Relaxed surfaces of CuV2O6 (Cmce)

Miller indices refer to the conventional cell with roughly a = 16.4 Å, b = 5.0 Å, c = 5.0 Å. A slab's termination, or an adsorbate's site, needn't be the most stable one. Unless it was free, the lattice is the bulk crystal's, which may come from another functional.

A (100) slab (8 Cu, 48 O and 16 V atoms), relaxed in r2SCAN+rVV10:
72
Lattice="7.0329 0 0 0.0002 7.0329 0 0 0 29.9975" pbc="T T F"
O 1.759 1.759 7.275
O 5.275 1.759 7.275
O 1.759 5.275 7.275
O 5.275 5.275 7.275
V 1.758 1.759 8.83
V 5.275 1.758 8.83
V 1.759 5.275 8.83
V 5.275 5.275 8.83
O 2.186 0 9.406
O 4.847 0 9.405
O 0 1.33 9.405
O 3.517 2.186 9.405
O 1.331 3.517 9.405
O 5.703 3.517 9.406
O 3.517 4.847 9.405
O 0 5.703 9.405
Cu 0 0 10.814
Cu 3.517 0 10.814
Cu 0 3.517 10.814
Cu 3.517 3.517 10.814
O 2.186 0 12.223
O 4.847 0 12.223
O 0 1.331 12.223
O 3.517 2.186 12.223
O 1.331 3.516 12.223
O 5.702 3.517 12.223
O 3.517 4.847 12.223
O 0 5.702 12.223
V 1.758 1.758 12.796
V 5.275 1.758 12.796
V 1.759 5.275 12.796
V 5.275 5.275 12.796
O 1.758 1.758 14.351
O 5.275 1.758 14.351
O 1.759 5.275 14.351
O 5.275 5.275 14.351
O 0 0 15.647
O 3.517 0 15.647
O 0 3.517 15.647
O 3.517 3.516 15.647
V 0 0 17.202
V 3.517 0 17.202
V 0 3.517 17.202
V 3.517 3.516 17.202
O 1.758 0.428 17.775
O 3.944 1.758 17.775
O 6.606 1.758 17.775
O 1.758 3.089 17.774
O 5.275 3.944 17.775
O 0.428 5.275 17.775
O 3.089 5.275 17.775
O 5.275 6.605 17.774
Cu 1.758 1.758 19.183
Cu 5.275 1.758 19.183
Cu 1.758 5.275 19.183
Cu 5.275 5.275 19.183
O 1.758 0.428 20.592
O 3.945 1.758 20.592
O 6.605 1.758 20.592
O 1.758 3.089 20.592
O 5.275 3.945 20.592
O 0.428 5.275 20.592
O 3.089 5.275 20.592
O 5.275 6.605 20.592
V 0 0 21.167
V 3.516 0 21.167
V 0 3.516 21.167
V 3.517 3.516 21.167
O 0 0 22.722
O 3.516 0 22.722
O 0 3.516 22.722
O 3.516 3.516 22.722

A (100) slab (12 Cu, 72 O and 24 V atoms), relaxed in r2SCAN+rVV10 with the first 44 atoms held:
108
Lattice="7.0329 0 0 0.0002 7.0329 0 0 0 38.3624" pbc="T T F"
O 1.758 1.758 14.353
O 5.275 1.758 14.353
O 1.758 5.275 14.353
O 5.275 5.275 14.353
O 0 0 15.645
O 3.517 0 15.645
O 0 3.517 15.645
O 3.517 3.517 15.645
V 0 0 17.2
V 3.517 0 17.2
V 0 3.517 17.2
V 3.517 3.517 17.2
O 1.758 0.428 17.773
O 3.944 1.758 17.773
O 6.606 1.758 17.773
O 1.758 3.089 17.773
O 5.275 3.944 17.773
O 0.428 5.275 17.773
O 3.089 5.275 17.773
O 5.275 6.605 17.773
Cu 1.758 1.758 19.181
Cu 5.275 1.758 19.181
Cu 1.759 5.275 19.181
Cu 5.275 5.275 19.181
O 1.758 0.428 20.59
O 3.944 1.758 20.589
O 6.606 1.758 20.589
O 1.758 3.089 20.59
O 5.275 3.944 20.59
O 0.428 5.275 20.589
O 3.089 5.275 20.589
O 5.275 6.605 20.59
V 0 0 21.162
V 3.517 0 21.162
V 0 3.517 21.162
V 3.517 3.517 21.162
O 0 0 22.717
O 3.517 0 22.717
O 0 3.517 22.717
O 3.517 3.517 22.717
O 1.758 1.758 24.01
O 5.275 1.758 24.01
O 1.759 5.275 24.01
O 5.275 5.275 24.01
O 1.759 1.759 7.275
O 5.275 1.759 7.275
O 1.759 5.275 7.275
O 5.275 5.275 7.275
V 1.758 1.759 8.829
V 5.275 1.758 8.829
V 1.759 5.275 8.829
V 5.275 5.275 8.829
O 2.186 0 9.405
O 4.847 0 9.405
O 0 1.33 9.405
O 3.517 2.186 9.405
O 1.33 3.517 9.405
O 5.703 3.517 9.405
O 3.517 4.847 9.405
O 0 5.703 9.405
Cu 0 0 10.815
Cu 3.517 0 10.815
Cu 0 3.517 10.815
Cu 3.517 3.517 10.815
O 2.186 0 12.223
O 4.847 0 12.223
O 0 1.331 12.224
O 3.517 2.186 12.224
O 1.331 3.516 12.223
O 5.703 3.517 12.223
O 3.517 4.847 12.224
O 0 5.703 12.224
V 1.758 1.758 12.797
V 5.275 1.758 12.797
V 1.759 5.275 12.797
V 5.275 5.275 12.797
V 1.758 1.758 25.565
V 5.275 1.758 25.565
V 1.758 5.275 25.565
V 5.275 5.275 25.565
O 2.186 0 26.139
O 4.847 0 26.139
O 0 1.331 26.139
O 3.517 2.186 26.139
O 1.331 3.516 26.139
O 5.703 3.517 26.139
O 3.517 4.847 26.139
O 0 5.703 26.139
Cu 0 0 27.548
Cu 3.517 0 27.548
Cu 0 3.516 27.548
Cu 3.517 3.517 27.548
O 2.186 0 28.957
O 4.847 0 28.957
O 0 1.33 28.958
O 3.517 2.187 28.958
O 1.331 3.517 28.957
O 5.703 3.517 28.957
O 3.517 4.847 28.958
O 0 5.703 28.958
V 1.758 1.758 29.533
V 5.275 1.758 29.533
V 1.758 5.275 29.533
V 5.275 5.275 29.533
O 1.758 1.758 31.088
O 5.275 1.758 31.088
O 1.758 5.274 31.088
O 5.275 5.274 31.088
